Relaxed structures: Fm-3m Ar(100) on I-42m Cu2WS4(001)

2 cells of Ar(100) on 1 of Cu2WS4(001), with [010] along [100]; the film is strained by +4.3% and +4.3% in the plane and −5.7% along its normal. The learned potential PET-MAD placed the film on the substrate, for up to three pairs of terminations. DFT then relaxed up to 6 Å on each side of the interface, with the rest of the substrate held and the rest of the film rigid, and the same atoms of each slab alone.

The strained slab of Fm-3m Ar(100) alone (Ar14), relaxed in r2SCAN+rVV10:
14
Lattice="5.3975 0 0 0 5.3975 0 0 0 28.8" pbc="T T F"
Ar 4.032 4.027 6.75
Ar 1.332 1.329 6.757
Ar 4.045 1.336 9.375
Ar 1.341 4.032 9.371
Ar 1.351 1.35 11.951
Ar 4.05 4.049 11.951
Ar 4.05 1.35 14.393
Ar 1.351 4.049 14.393
Ar 1.351 1.35 16.835
Ar 4.05 4.049 16.835
Ar 4.044 1.336 19.427
Ar 1.346 4.035 19.427
Ar 1.341 1.334 22.05
Ar 4.04 4.033 22.05
